Relaxed structures: Ba(110) on ZrN(110) (rock salt structure)

The metal film is strained to fit the substrate, and the learned potential PET-MAD placed it. DFT then relaxed the substrate's upper half and the film's two nearest planes, with the rest of the film rigid.

The strained film alone (24 Ba atoms), relaxed in r2SCAN+rVV10:
24
Lattice="-6.4731 4.5771 0 -9.7096 -9.1543 0 0 0 32.5251" pbc="T T F"
Ba -7.424 -6.056 16.311
Ba -12.483 -5.423 16.308
Ba -4.245 -2.985 16.311
Ba -9.305 -2.339 16.303
Ba -0.983 0.042 16.265
Ba -6.08 0.691 16.332
Ba -9.972 -5.624 19.747
Ba -3.485 0.499 19.74
Ba -14.841 -4.855 19.789
Ba -6.731 -2.563 19.759
Ba -11.59 -1.803 19.808
Ba -8.36 1.249 19.814
Ba -7.495 -5.898 23.361
Ba -12.35 -5.135 23.361
Ba -4.258 -2.847 23.361
Ba -9.113 -2.084 23.361
Ba -1.022 0.205 23.361
Ba -5.877 0.968 23.361
Ba -9.922 -5.516 26.902
Ba -14.777 -4.754 26.902
Ba -6.686 -2.465 26.902
Ba -11.541 -1.702 26.902
Ba -3.449 0.586 26.902
Ba -8.304 1.349 26.902

The substrate's slab alone (42 N and 42 Zr atoms), relaxed in r2SCAN+rVV10:
84
Lattice="-6.4731 4.5771 0 -9.7096 -9.1543 0 0 0 32.5251" pbc="T T F"
Zr -11.327 -6.864 5.529
Zr -8.09 -6.864 5.529
N -14.564 -4.577 5.5
N -11.327 -4.577 5.5
N -8.091 -4.577 5.5
N -4.854 -4.577 5.5
Zr -11.327 -2.287 5.529
Zr -8.09 -2.287 5.529
Zr -4.854 -2.287 5.529
N -8.091 0.001 5.5
N -4.854 0.001 5.5
N -1.617 0.001 5.5
Zr -8.09 2.29 5.529
Zr -4.854 2.29 5.529
Zr -9.709 -9.153 6.931
Zr -12.945 -4.576 6.931
Zr -9.709 -4.576 6.931
Zr -6.472 -4.576 6.931
Zr -9.709 0.001 6.931
Zr -6.472 0.001 6.931
Zr -3.235 0.001 6.931
N -12.945 -6.865 6.994
N -9.709 -6.865 6.994
N -12.945 -2.287 6.994
N -9.709 -2.287 6.994
N -6.472 -2.287 6.994
N -3.236 -2.288 6.994
N -6.472 2.29 6.994
Zr -11.328 -6.866 8.633
Zr -8.091 -6.866 8.633
N -14.564 -4.577 8.634
N -11.328 -4.577 8.634
N -8.091 -4.577 8.634
N -4.855 -4.577 8.634
Zr -11.328 -2.288 8.633
Zr -8.091 -2.288 8.633
Zr -4.855 -2.288 8.633
N -8.091 0 8.634
N -4.855 0 8.634
N -1.618 0 8.634
Zr -8.091 2.289 8.633
Zr -4.855 2.289 8.633
N -9.709 -6.866 10.245
N -12.946 -2.288 10.245
N -9.709 -2.288 10.245
N -6.473 -2.288 10.245
N -3.236 -2.288 10.245
N -6.473 2.289 10.245
N -3.236 2.289 10.245
Zr -12.946 -4.577 10.288
Zr -9.709 -4.577 10.288
Zr -6.473 -4.577 10.288
Zr -9.709 0 10.288
Zr -6.473 0 10.288
Zr -3.236 0 10.288
Zr 0 0 10.288
N -14.565 -4.577 11.916
N -11.328 -4.577 11.916
N -8.091 -4.577 11.916
N -4.855 -4.577 11.916
N -8.091 0 11.916
N -4.855 0 11.916
N -1.618 0 11.916
Zr -11.328 -6.866 11.964
Zr -8.091 -6.866 11.964
Zr -11.328 -2.289 11.964
Zr -8.091 -2.289 11.964
Zr -4.855 -2.289 11.964
Zr -8.091 2.288 11.964
Zr -4.855 2.288 11.964
N -9.71 -6.866 13.398
Zr -12.946 -4.577 13.371
Zr -9.71 -4.577 13.371
Zr -6.473 -4.577 13.371
N -12.946 -2.288 13.398
N -9.71 -2.288 13.398
N -6.473 -2.288 13.398
N -3.237 -2.288 13.398
Zr -9.71 0 13.371
Zr -6.473 0 13.371
Zr -3.237 0 13.371
Zr 0 0 13.371
N -6.473 2.289 13.398
N -3.237 2.289 13.398

The strained film alone (24 Ba atoms), relaxed in r2SCAN+rVV10:
24
Lattice="-6.4731 4.5771 0 -9.7096 -9.1543 0 0 0 32.5251" pbc="T T F"
Ba -7.732 -6.598 15.64
Ba -12.587 -5.835 15.641
Ba -4.496 -3.547 15.641
Ba -9.35 -2.784 15.641
Ba -1.259 -0.495 15.64
Ba -6.114 0.267 15.641
Ba -10.169 -6.207 19.102
Ba -6.932 -3.156 19.102
Ba -11.787 -2.393 19.102
Ba -3.696 -0.105 19.102
Ba -8.55 0.658 19.102
Ba -5.314 3.71 19.102
Ba -7.735 -6.589 22.697
Ba -12.59 -5.827 22.697
Ba -4.499 -3.538 22.697
Ba -9.353 -2.775 22.697
Ba -1.262 -0.487 22.697
Ba -6.117 0.276 22.697
Ba -10.162 -6.208 26.239
Ba -6.926 -3.157 26.239
Ba -11.781 -2.394 26.239
Ba -3.689 -0.105 26.239
Ba -8.544 0.658 26.239
Ba -5.308 3.709 26.239
